Relaxed structures from a DFT study of the reaction O-H* + O-Zr(C5H5)(NMe2)2* → (O)2Zr(C5H5)(NMe2)* + HNMe2 (later ligand exchange; following O-H* + ZrCp(NMe2)3 → O-Zr(C5H5)(NMe2)2* + HNMe2; the grafted Zr is bonded to one O and two OH of the surface) on hydroxylated α-Al2O3(0001), with 15.3 bridging OH per nm²

They can include metastable forms and reference structures, such as a clean host or a free molecule. Learned potentials proposed many of the starting structures, and made any amorphous part.

A slab (Al49C7H30NO84Zr), relaxed in r2SCAN+rVV10 with the first 35 atoms held:
172
Lattice="12.5758 0 0 -6.2879 10.891 0 0 0 25" pbc="T T F"
Al 0.001 0 6
Al 8.085 1.556 6
Al 3.594 3.112 6
Al -0.897 4.668 6
Al 7.187 6.224 6
Al 2.696 7.78 6
Al -1.796 9.335 6
O 11.002 0.59 6.137
O 1.299 1.069 6.137
O 3.871 1.453 6.137
O 6.511 2.146 6.137
O 9.383 2.625 6.137
O -0.621 3.009 6.137
O 2.019 3.702 6.137
O 4.892 4.181 6.137
O 7.464 4.565 6.137
O -2.472 5.258 6.137
O 0.401 5.737 6.137
O 2.972 6.121 6.137
O 5.612 6.814 6.137
O -4.091 7.293 6.137
O -1.519 7.677 6.137
O 1.121 8.369 6.137
O 3.994 8.848 6.137
O 6.565 9.233 6.137
O -3.37 9.925 6.137
O -0.498 10.404 6.137
O 2.074 10.788 6.137
Al 5.39 1.038 7.002
Al 0.899 2.594 7.002
Al 8.984 4.149 7.002
Al 4.492 5.705 7.002
Al 0.001 7.261 7.002
Al -4.49 8.817 7.002
Al 3.594 10.373 7.002
Al 2.694 0.521 7.279
Al 10.781 2.076 7.28
Al 6.288 3.632 7.282
Al 1.797 5.187 7.283
Al -2.695 6.74 7.281
Al 5.39 8.297 7.283
Al 0.9 9.854 7.279
O 4.277 0.065 8.277
O 6.79 0.559 8.278
O 9.6 0.934 8.275
O -0.214 1.619 8.275
O 2.299 2.113 8.273
O 5.106 2.487 8.279
O 7.867 3.179 8.28
O 10.378 3.678 8.279
O 0.616 4.047 8.275
O 3.377 4.736 8.281
O 5.89 5.227 8.277
O 8.699 5.602 8.283
O -1.117 6.29 8.283
O 1.397 6.784 8.281
O 4.204 7.155 8.286
O 6.971 7.843 8.283
O -3.091 8.334 8.279
O -0.286 8.711 8.281
O 2.478 9.4 8.282
O 4.993 9.892 8.279
O -4.773 10.265 8.278
Al 0.006 0 9.149
Al 8.091 1.559 9.144
Al -1.798 9.334 9.133
Al 3.59 3.111 9.151
Al -0.893 4.665 9.152
Al 7.183 6.219 9.155
Al 2.694 7.777 9.162
Al 5.388 1.043 9.607
Al 0.897 2.599 9.613
Al 8.982 4.158 9.614
Al 4.479 5.705 9.62
Al -0.005 7.254 9.615
Al -4.498 8.81 9.613
Al 3.602 10.367 9.606
O -0.64 3.227 10.434
O 8.372 0.127 10.45
O 11.188 0.475 10.462
O 1.114 0.963 10.462
O 3.873 1.669 10.462
O 6.696 2.029 10.47
O 9.194 2.523 10.46
O 2.211 3.585 10.454
O 4.712 4.072 10.46
O 7.462 4.789 10.468
O -2.288 5.157 10.49
O 0.202 5.639 10.47
O 2.952 6.341 10.485
O 5.793 6.7 10.469
O 8.299 7.184 10.474
O -1.519 7.891 10.486
O 1.297 8.261 10.468
O 3.801 8.738 10.469
O 6.565 9.455 10.466
O -3.184 9.816 10.454
O -0.675 10.296 10.464
Al 0.934 9.86 11.332
Al 2.695 0.519 11.385
Al 10.781 2.073 11.374
Al 6.288 3.63 11.388
Al 1.783 5.174 11.435
Al -2.697 6.73 11.42
Al 5.384 8.299 11.392
Al 12.555 0.024 11.72
Al 8.065 1.584 11.715
Al 3.572 3.136 11.716
Al -0.916 4.679 11.72
Al 7.155 6.247 11.727
Al -1.824 9.345 11.679
Al 2.665 7.764 11.75
O 0.621 4.183 12.505
O 6.964 0.42 12.618
H 4.807 0.624 12.63
O 9.601 1.097 12.561
O -0.421 1.549 12.614
O 2.459 1.99 12.602
H 0.311 2.193 12.631
O 5.115 2.643 12.564
O 7.661 3.095 12.629
O 10.527 3.542 12.6
O 3.17 4.646 12.611
O 6.038 5.107 12.614
O 8.693 5.772 12.585
O 4.224 7.319 12.561
O 6.76 7.771 12.63
O -2.954 8.232 12.578
H 7.506 8.393 12.638
O -0.268 8.907 12.618
O 2.277 9.319 12.615
O 5.135 9.787 12.604
H 3.05 9.91 12.637
O -4.768 10.438 12.575
O -2.199 10.858 12.618
H 8.417 3.706 12.654
H 3.896 5.286 12.664
O -1.31 6.192 12.73
O 1.539 6.703 12.693
H -0.245 9.566 13.322
H 7.471 0.13 13.383
H -1.637 3.253 13.419
H 6.433 4.821 13.44
H 5.507 9.499 13.441
H 9.778 1.374 13.46
H 2.83 1.743 13.452
H 5.273 2.91 13.469
H 0.731 4.466 13.472
H 8.863 6 13.498
H 4.379 7.5 13.487
H -2.721 8.061 13.493
H -4.634 10.75 13.47
Zr 0.044 6.96 13.925
H -1.902 9.656 14.736
N 0.572 5.104 14.917
H 2.596 5.617 15.062
H -0.185 3.148 15.21
H -1.407 4.443 15.165
C -1.294 8.948 15.285
H 0.723 9.909 15.263
H 2.254 3.938 15.456
C -0.392 4.195 15.495
C 1.866 4.965 15.547
C 0.088 9.084 15.554
H -2.749 7.374 15.899
C -1.734 7.749 15.892
C 0.495 7.98 16.336
C -0.633 7.165 16.55
H -0.395 4.224 16.596
H 1.829 5.209 16.623
H 1.491 7.802 16.715
H -0.649 6.248 17.116

A slab (Al49C7H30NO84Zr), relaxed in r2SCAN+rVV10 with the first 35 atoms held:
172
Lattice="12.5758 0 0 -6.2879 10.891 0 0 0 25" pbc="T T F"
Al 0.001 0 6
Al 8.085 1.556 6
Al 3.594 3.112 6
Al -0.897 4.668 6
Al 7.187 6.224 6
Al 2.696 7.78 6
Al -1.796 9.335 6
O 11.002 0.59 6.137
O 1.299 1.069 6.137
O 3.871 1.453 6.137
O 6.511 2.146 6.137
O 9.383 2.625 6.137
O -0.621 3.009 6.137
O 2.019 3.702 6.137
O 4.892 4.181 6.137
O 7.464 4.565 6.137
O -2.472 5.258 6.137
O 0.401 5.737 6.137
O 2.972 6.121 6.137
O 5.612 6.814 6.137
O -4.091 7.293 6.137
O -1.519 7.677 6.137
O 1.121 8.369 6.137
O 3.994 8.848 6.137
O 6.565 9.233 6.137
O -3.37 9.925 6.137
O -0.498 10.404 6.137
O 2.074 10.788 6.137
Al 5.39 1.038 7.002
Al 0.899 2.594 7.002
Al 8.984 4.149 7.002
Al 4.492 5.705 7.002
Al 0.001 7.261 7.002
Al -4.49 8.817 7.002
Al 3.594 10.373 7.002
Al 2.694 0.521 7.279
Al 10.781 2.076 7.28
Al 6.288 3.632 7.282
Al 1.798 5.187 7.283
Al -2.695 6.74 7.281
Al 5.39 8.297 7.283
Al 0.9 9.854 7.279
O 4.277 0.065 8.277
O 6.79 0.559 8.278
O 9.601 0.934 8.274
O -0.214 1.619 8.275
O 2.299 2.113 8.273
O 5.106 2.487 8.279
O 7.867 3.179 8.279
O 10.379 3.678 8.279
O 0.616 4.047 8.275
O 3.377 4.736 8.281
O 5.89 5.227 8.277
O 8.699 5.601 8.283
O -1.117 6.29 8.283
O 1.398 6.784 8.281
O 4.204 7.155 8.285
O 6.971 7.843 8.283
O -3.091 8.334 8.279
O -0.286 8.711 8.28
O 2.479 9.4 8.282
O 4.994 9.892 8.278
O -4.773 10.265 8.278
Al 0.006 0 9.149
Al 8.091 1.559 9.144
Al -1.798 9.334 9.133
Al 3.59 3.111 9.151
Al -0.892 4.666 9.152
Al 7.183 6.219 9.155
Al 2.694 7.777 9.162
Al 5.388 1.043 9.607
Al 0.898 2.599 9.613
Al 8.982 4.158 9.615
Al 4.479 5.705 9.62
Al -0.005 7.254 9.615
Al -4.497 8.81 9.613
Al 3.602 10.367 9.605
O 8.372 0.127 10.449
O -0.64 3.227 10.434
O 11.188 0.476 10.461
O 1.114 0.964 10.462
O 3.873 1.669 10.462
O 6.696 2.029 10.469
O 9.194 2.523 10.46
O 2.212 3.586 10.454
O 4.712 4.072 10.461
O 7.462 4.788 10.467
O -2.287 5.157 10.49
O 0.202 5.639 10.47
O 2.952 6.341 10.485
O 5.793 6.7 10.469
O 8.299 7.184 10.473
O -1.519 7.892 10.485
O 1.297 8.261 10.467
O 3.801 8.738 10.468
O 6.565 9.455 10.467
O -3.184 9.817 10.454
O -0.675 10.296 10.463
Al 0.934 9.861 11.331
Al 2.695 0.52 11.385
Al 10.781 2.073 11.375
Al 6.288 3.63 11.388
Al 1.782 5.175 11.436
Al -2.697 6.73 11.42
Al 5.384 8.299 11.393
Al 12.555 0.024 11.72
Al 8.065 1.585 11.715
Al 3.572 3.137 11.717
Al -0.916 4.679 11.721
Al 7.156 6.246 11.727
Al -1.824 9.346 11.678
Al 2.665 7.764 11.75
O 0.621 4.184 12.506
O 6.964 0.42 12.618
H 4.807 0.624 12.627
O 9.601 1.097 12.561
O -0.421 1.549 12.614
O 2.458 1.99 12.602
H 0.31 2.194 12.631
O 5.116 2.641 12.563
O 7.661 3.095 12.629
O 10.527 3.542 12.6
O 3.17 4.647 12.611
O 6.037 5.107 12.612
O 8.693 5.772 12.584
O 4.223 7.32 12.562
O 6.76 7.77 12.631
O -2.954 8.232 12.578
H 7.508 8.391 12.64
O -0.268 8.908 12.618
O 2.278 9.32 12.612
O 5.135 9.787 12.605
H 3.052 9.911 12.634
O -4.768 10.439 12.575
O -2.199 10.859 12.616
H 8.417 3.706 12.654
H 3.898 5.286 12.663
O -1.31 6.192 12.729
O 1.538 6.705 12.693
H -0.246 9.564 13.323
H 7.473 0.126 13.38
H -1.638 3.256 13.42
H 6.427 4.823 13.442
H 5.507 9.499 13.441
H 9.779 1.372 13.46
H 2.827 1.744 13.453
H 5.282 2.893 13.471
H 0.732 4.467 13.473
H 8.863 5.999 13.498
H 4.376 7.501 13.488
H -2.721 8.062 13.492
H -4.635 10.749 13.471
Zr 0.042 6.964 13.925
H -1.914 9.666 14.727
N 0.574 5.11 14.918
H 2.6 5.619 15.054
H -0.183 3.154 15.219
H -1.404 4.449 15.168
C -1.311 8.956 15.278
H 0.704 9.92 15.278
H 2.254 3.945 15.467
C -0.389 4.203 15.499
C 1.869 4.974 15.548
C 0.069 9.09 15.557
H -2.772 7.378 15.866
C -1.756 7.753 15.872
C 0.468 7.984 16.34
C -0.662 7.167 16.538
H -0.392 4.235 16.601
H 1.835 5.23 16.621
H 1.459 7.802 16.732
H -0.681 6.248 17.102

A slab (Al49C7H30NO84Zr), relaxed in r2SCAN+rVV10 with the first 35 atoms held:
172
Lattice="12.5758 0 0 -6.2879 10.891 0 0 0 25" pbc="T T F"
Al 0.001 0 6
Al 8.085 1.556 6
Al 3.594 3.112 6
Al -0.897 4.668 6
Al 7.187 6.224 6
Al 2.696 7.78 6
Al -1.796 9.335 6
O 11.002 0.59 6.137
O 1.299 1.069 6.137
O 3.871 1.453 6.137
O 6.511 2.146 6.137
O 9.383 2.625 6.137
O -0.621 3.009 6.137
O 2.019 3.702 6.137
O 4.892 4.181 6.137
O 7.464 4.565 6.137
O -2.472 5.258 6.137
O 0.401 5.737 6.137
O 2.972 6.121 6.137
O 5.612 6.814 6.137
O -4.091 7.293 6.137
O -1.519 7.677 6.137
O 1.121 8.369 6.137
O 3.994 8.848 6.137
O 6.565 9.233 6.137
O -3.37 9.925 6.137
O -0.498 10.404 6.137
O 2.074 10.788 6.137
Al 5.39 1.038 7.002
Al 0.899 2.594 7.002
Al 8.984 4.149 7.002
Al 4.492 5.705 7.002
Al 0.001 7.261 7.002
Al -4.49 8.817 7.002
Al 3.594 10.373 7.002
Al 2.695 0.518 7.279
Al 10.779 2.073 7.282
Al 6.29 3.631 7.281
Al 1.798 5.191 7.28
Al -2.695 6.743 7.28
Al 5.389 8.297 7.283
Al 0.899 9.855 7.282
O 4.269 0.07 8.276
O 6.789 0.564 8.274
O 9.601 0.934 8.278
O -0.215 1.62 8.281
O 2.295 2.116 8.281
O 5.103 2.49 8.28
O 7.872 3.177 8.282
O 10.385 3.672 8.282
O 0.617 4.044 8.276
O 3.375 4.734 8.281
O 5.892 5.224 8.277
O 8.703 5.598 8.282
O -1.116 6.287 8.274
O 1.399 6.782 8.282
O 4.207 7.153 8.282
O 6.973 7.839 8.282
O -3.092 8.337 8.278
O -0.287 8.711 8.277
O 2.478 9.401 8.282
O 4.993 9.892 8.276
O -4.776 10.266 8.279
Al 3.591 3.115 9.146
Al -0.89 4.67 9.132
Al -1.796 9.339 9.148
Al 6.287 10.885 9.147
Al 8.09 1.553 9.157
Al 7.191 6.216 9.154
Al 2.696 7.784 9.17
Al 5.387 1.047 9.608
Al 0.897 2.59 9.608
Al 8.982 4.144 9.616
Al 4.492 5.707 9.609
Al -0.005 7.264 9.61
Al -4.492 8.804 9.613
Al 3.59 10.364 9.615
O -0.697 10.311 10.439
O 8.363 0.13 10.457
O 11.186 0.465 10.47
O 1.108 0.956 10.468
O 3.856 1.684 10.468
O 6.696 2.039 10.466
O 9.207 2.522 10.478
O -0.62 3.217 10.465
O 2.192 3.6 10.475
O 4.708 4.075 10.459
O 7.467 4.784 10.466
O -2.29 5.154 10.476
O 0.198 5.63 10.462
O 2.972 6.35 10.468
O 5.801 6.69 10.466
O 8.307 7.183 10.48
O -1.525 7.881 10.467
O 1.3 8.258 10.467
O 3.804 8.733 10.466
O 6.558 9.438 10.461
O -3.188 9.805 10.464
Al 2.691 0.509 11.368
Al 10.79 2.051 11.415
Al 6.294 3.625 11.391
Al 1.816 5.241 11.381
Al -2.68 6.739 11.421
Al 5.373 8.268 11.391
Al 0.901 9.876 11.378
Al 8.069 1.574 11.736
Al 3.581 3.146 11.706
Al -0.954 4.657 11.67
Al 7.171 6.236 11.725
Al -1.806 9.364 11.714
Al 6.254 10.85 11.712
Al 2.644 7.777 11.779
H -0.039 8.02 12.473
O -0.256 8.958 12.545
O -4.759 10.424 12.55
O 4.051 0.005 12.608
O 6.91 0.455 12.573
H 4.814 0.609 12.645
O 9.608 1.093 12.581
O 2.377 2.053 12.612
O 5.099 2.652 12.569
O 7.663 3.095 12.635
O -1.987 3.512 12.62
O 0.642 4.354 12.588
O 3.165 4.643 12.617
O 6.046 5.103 12.612
O 8.711 5.763 12.582
O 4.211 7.294 12.561
O 6.762 7.751 12.632
O -2.894 8.205 12.629
H 7.507 8.374 12.646
O 2.29 9.344 12.6
O 5.127 9.74 12.602
H 3.053 9.945 12.622
O -0.418 1.459 12.651
H 0.438 1.903 12.69
H 8.414 3.712 12.665
H 3.884 5.291 12.693
O -1.277 6.14 12.737
O 1.528 6.658 12.665
H 1.003 3.512 12.889
H 7.159 0.111 13.433
H 2.75 1.759 13.449
H 6.441 4.816 13.439
H 9.763 1.39 13.478
H 5.264 2.911 13.475
H -1.522 3.386 13.467
H 8.859 6.033 13.488
H 4.372 7.483 13.485
H -2.469 7.952 13.453
H 5.477 9.47 13.453
H -4.566 10.589 13.472
Zr 0.195 5.998 14.076
H 1.405 8.859 14.536
H 1.723 3.492 14.851
H -1.236 8.83 14.863
N -0.283 4.108 15.035
C 0.857 8.204 15.196
H 0.592 2.183 15.257
C -0.545 8.146 15.332
C 0.816 3.252 15.42
H -2.265 4.512 15.591
H 10.833 2.853 15.889
C -1.412 3.905 15.909
C 1.408 7.168 15.988
H 2.46 6.935 16.085
C -0.863 7.079 16.206
H 1.078 3.364 16.488
H -1.853 6.78 16.518
C 0.347 6.479 16.618
H -1.205 4.143 16.969
H 0.443 5.63 17.277

A slab (Al49C7H30NO84Zr), relaxed in r2SCAN+rVV10 with the first 35 atoms held:
172
Lattice="12.5758 0 0 -6.2879 10.891 0 0 0 25" pbc="T T F"
Al 0.001 0 6
Al 8.085 1.556 6
Al 3.594 3.112 6
Al -0.897 4.668 6
Al 7.187 6.224 6
Al 2.696 7.78 6
Al -1.796 9.335 6
O 11.002 0.59 6.137
O 1.299 1.069 6.137
O 3.871 1.453 6.137
O 6.511 2.146 6.137
O 9.383 2.625 6.137
O -0.621 3.009 6.137
O 2.019 3.702 6.137
O 4.892 4.181 6.137
O 7.464 4.565 6.137
O -2.472 5.258 6.137
O 0.401 5.737 6.137
O 2.972 6.121 6.137
O 5.612 6.814 6.137
O -4.091 7.293 6.137
O -1.519 7.677 6.137
O 1.121 8.369 6.137
O 3.994 8.848 6.137
O 6.565 9.233 6.137
O -3.37 9.925 6.137
O -0.498 10.404 6.137
O 2.074 10.788 6.137
Al 5.39 1.038 7.002
Al 0.899 2.594 7.002
Al 8.984 4.149 7.002
Al 4.492 5.705 7.002
Al 0.001 7.261 7.002
Al -4.49 8.817 7.002
Al 3.594 10.373 7.002
Al 2.694 0.521 7.279
Al 10.781 2.076 7.28
Al 6.288 3.632 7.282
Al 1.798 5.187 7.283
Al -2.695 6.74 7.281
Al 5.39 8.297 7.283
Al 0.9 9.854 7.279
O 4.277 0.065 8.278
O 6.79 0.559 8.278
O 9.601 0.934 8.274
O -0.214 1.619 8.275
O 2.299 2.113 8.273
O 5.106 2.487 8.279
O 7.867 3.179 8.279
O 10.378 3.678 8.278
O 0.616 4.047 8.275
O 3.377 4.736 8.281
O 5.891 5.227 8.277
O 8.7 5.601 8.283
O -1.117 6.29 8.283
O 1.397 6.784 8.281
O 4.204 7.155 8.286
O 6.971 7.843 8.283
O -3.091 8.334 8.279
O -0.286 8.711 8.281
O 2.478 9.4 8.282
O 4.994 9.892 8.279
O -4.773 10.265 8.278
Al 0.006 0 9.149
Al 8.091 1.559 9.144
Al -1.798 9.334 9.133
Al 3.59 3.112 9.151
Al -0.893 4.666 9.151
Al 7.183 6.219 9.154
Al 2.694 7.777 9.162
Al 5.388 1.043 9.607
Al 0.898 2.599 9.613
Al 8.982 4.158 9.614
Al 4.479 5.705 9.621
Al -0.005 7.254 9.615
Al -4.498 8.81 9.613
Al 3.602 10.367 9.606
O 8.372 0.127 10.45
O -0.64 3.228 10.433
O 11.188 0.476 10.461
O 1.114 0.964 10.462
O 3.873 1.669 10.462
O 6.696 2.029 10.47
O 9.194 2.523 10.459
O 2.212 3.586 10.454
O 4.712 4.072 10.461
O 7.462 4.788 10.467
O -2.287 5.157 10.489
O 0.203 5.64 10.47
O 2.952 6.341 10.485
O 5.793 6.701 10.469
O 8.299 7.183 10.473
O -1.519 7.892 10.485
O 1.297 8.261 10.468
O 3.801 8.739 10.469
O 6.565 9.455 10.467
O -3.184 9.817 10.455
O -0.675 10.296 10.464
Al 0.934 9.86 11.333
Al 2.695 0.52 11.386
Al 10.781 2.073 11.373
Al 6.288 3.63 11.389
Al 1.783 5.174 11.435
Al -2.696 6.73 11.42
Al 5.384 8.299 11.392
Al 12.554 0.025 11.72
Al 8.065 1.584 11.715
Al 3.573 3.136 11.716
Al -0.916 4.68 11.72
Al 7.156 6.247 11.727
Al -1.825 9.346 11.679
Al 2.665 7.764 11.75
O 0.621 4.182 12.504
O 6.965 0.42 12.617
H 4.806 0.623 12.632
O 9.603 1.096 12.559
O -0.421 1.549 12.613
O 2.459 1.99 12.602
H 0.31 2.194 12.63
O 5.116 2.642 12.564
O 7.661 3.095 12.628
O 10.526 3.543 12.598
O 3.17 4.646 12.612
O 6.039 5.107 12.613
O 8.694 5.771 12.583
O 4.224 7.32 12.562
O 6.76 7.771 12.63
O -2.956 8.232 12.577
H 7.507 8.393 12.638
O -0.271 8.907 12.62
O 2.276 9.318 12.616
O 5.134 9.787 12.605
H 3.049 9.909 12.638
O -4.769 10.439 12.576
O -2.2 10.858 12.619
H 8.418 3.705 12.653
H 3.897 5.287 12.664
O -1.31 6.194 12.729
O 1.541 6.703 12.694
H -0.25 9.562 13.326
H 7.473 0.125 13.38
H -1.639 3.255 13.418
H 6.432 4.822 13.441
H 5.507 9.5 13.441
H 9.782 1.369 13.459
H 2.829 1.744 13.453
H 5.274 2.908 13.47
H 0.727 4.462 13.473
H 8.865 5.993 13.498
H 4.378 7.501 13.488
H -2.727 8.06 13.492
H -4.638 10.754 13.47
Zr 0.046 6.962 13.926
H -1.958 9.607 14.762
N 0.558 5.1 14.915
H -1.426 4.449 15.145
H 2.586 5.596 15.065
H -0.21 3.149 15.223
H 0.657 9.962 15.24
C -1.318 8.922 15.302
H 2.224 3.928 15.487
C -0.416 4.201 15.491
C 0.063 9.11 15.54
C 1.846 4.96 15.557
C -1.702 7.71 15.921
H -2.701 7.298 15.952
C 0.528 8.024 16.316
H -0.435 4.243 16.592
H 1.805 5.224 16.629
C -0.566 7.17 16.558
H 1.537 7.884 16.676
H -0.536 6.258 17.131

A slab (Al49C7H30NO84Zr), relaxed in r2SCAN+rVV10 with the first 35 atoms held:
172
Lattice="12.5758 0 0 -6.2879 10.891 0 0 0 25" pbc="T T F"
Al 0.001 0 6
Al 8.085 1.556 6
Al 3.594 3.112 6
Al -0.897 4.668 6
Al 7.187 6.224 6
Al 2.696 7.78 6
Al -1.796 9.335 6
O 11.002 0.59 6.137
O 1.299 1.069 6.137
O 3.871 1.453 6.137
O 6.511 2.146 6.137
O 9.383 2.625 6.137
O -0.621 3.009 6.137
O 2.019 3.702 6.137
O 4.892 4.181 6.137
O 7.464 4.565 6.137
O -2.472 5.258 6.137
O 0.401 5.737 6.137
O 2.972 6.121 6.137
O 5.612 6.814 6.137
O -4.091 7.293 6.137
O -1.519 7.677 6.137
O 1.121 8.369 6.137
O 3.994 8.848 6.137
O 6.565 9.233 6.137
O -3.37 9.925 6.137
O -0.498 10.404 6.137
O 2.074 10.788 6.137
Al 5.39 1.038 7.002
Al 0.899 2.594 7.002
Al 8.984 4.149 7.002
Al 4.492 5.705 7.002
Al 0.001 7.261 7.002
Al -4.49 8.817 7.002
Al 3.594 10.373 7.002
Al 2.695 0.517 7.279
Al 10.779 2.074 7.281
Al 6.291 3.631 7.279
Al 1.796 5.189 7.279
Al -2.694 6.744 7.281
Al 5.39 8.299 7.284
Al 0.9 9.854 7.281
O 4.276 0.066 8.278
O 6.789 0.56 8.275
O 9.598 0.933 8.278
O -0.216 1.62 8.284
O 2.296 2.112 8.272
O 5.107 2.49 8.275
O 7.869 3.179 8.279
O 10.384 3.667 8.279
O 0.611 4.044 8.283
O 3.379 4.734 8.276
O 5.893 5.228 8.279
O 8.702 5.6 8.278
O -1.112 6.288 8.283
O 1.401 6.783 8.282
O 4.207 7.156 8.284
O 6.971 7.848 8.28
O -3.092 8.341 8.275
O -0.283 8.713 8.277
O 2.478 9.401 8.284
O 4.991 9.892 8.284
O -4.777 10.271 8.281
Al 8.088 1.555 9.149
Al 3.595 3.109 9.129
Al -0.908 4.664 9.16
Al 7.192 6.229 9.15
Al 2.697 7.784 9.168
Al -1.798 9.336 9.15
Al 6.286 10.886 9.162
Al 5.393 1.033 9.608
Al 0.892 2.584 9.6
Al 8.984 4.154 9.612
Al 4.502 5.716 9.609
Al -0.003 7.272 9.606
Al -4.494 8.823 9.617
Al 3.59 10.368 9.621
O 2.214 3.585 10.439
O 8.355 0.125 10.46
O 11.184 0.484 10.47
O 1.106 0.975 10.479
O 3.87 1.667 10.452
O 6.695 2.04 10.458
O 9.19 2.524 10.463
O -0.608 3.225 10.483
O 4.707 4.078 10.465
O 7.466 4.796 10.465
O -2.274 5.13 10.469
O 0.222 5.629 10.463
O 2.967 6.332 10.46
O 5.806 6.711 10.463
O 8.308 7.186 10.458
O -1.521 7.903 10.456
O 1.304 8.249 10.475
O 3.799 8.737 10.48
O 6.569 9.465 10.476
O -3.191 9.819 10.468
O -0.68 10.297 10.459
Al 1.798 5.177 11.279
Al 2.688 0.522 11.416
Al 10.753 2.072 11.379
Al 6.304 3.644 11.38
Al -2.684 6.725 11.376
Al 5.391 8.311 11.415
Al 0.901 9.851 11.381
Al -0.017 0.033 11.742
Al 8.041 1.582 11.723
Al 3.621 3.076 11.683
Al 7.172 6.262 11.717
Al -1.823 9.36 11.717
Al -0.843 4.667 11.759
Al 2.667 7.787 11.773
O 5.148 2.661 12.534
O 6.923 0.447 12.611
O 9.575 1.114 12.561
O 2.495 2.029 12.631
H 1.696 2.577 12.625
O 7.658 3.118 12.621
O -2.022 3.568 12.615
H 8.412 3.732 12.649
O 3.178 4.619 12.598
O 6.004 5.145 12.593
O 8.704 5.764 12.572
O -1.301 6.222 12.577
H -0.592 6.887 12.594
O 4.228 7.405 12.566
O 6.778 7.775 12.627
O -2.95 8.219 12.589
O -0.283 8.873 12.57
O 2.253 9.334 12.625
O 5.13 9.809 12.595
H 3.027 9.921 12.647
O -4.77 10.483 12.606
O -2.225 10.879 12.61
H 4.806 0.608 12.669
O -0.491 1.536 12.663
O 0.721 4.231 12.664
H 3.993 5.153 12.671
O 1.603 6.66 12.692
H 7.525 8.394 12.671
H 0.109 2.282 12.764
H 7.341 0.157 13.426
H 6.348 4.859 13.444
H 4.451 6.903 13.353
H 9.77 1.313 13.475
H 5.317 2.788 13.466
H -1.694 3.247 13.457
H 8.849 6.06 13.471
H -2.609 7.975 13.452
H -0.114 9.18 13.461
H 5.405 9.48 13.453
H -4.569 10.857 13.466
Zr 1.683 5.373 14.141
H -1.45 4.882 14.683
H 3.832 3.461 14.854
H -0.677 7.406 14.901
N 3.634 5.547 15.034
H 5.347 4.296 15.26
C -0.629 5.224 15.289
C 4.251 4.303 15.42
C -0.224 6.568 15.406
H 3.628 7.574 15.572
H 5.168 6.753 15.829
C 4.074 6.626 15.886
C 0.243 4.435 16.079
H 0.202 3.36 16.193
C 0.892 6.617 16.271
H 4.107 4.076 16.492
H 1.434 7.504 16.56
C 1.176 5.299 16.693
H 3.83 6.472 16.954
H 1.986 5.003 17.344
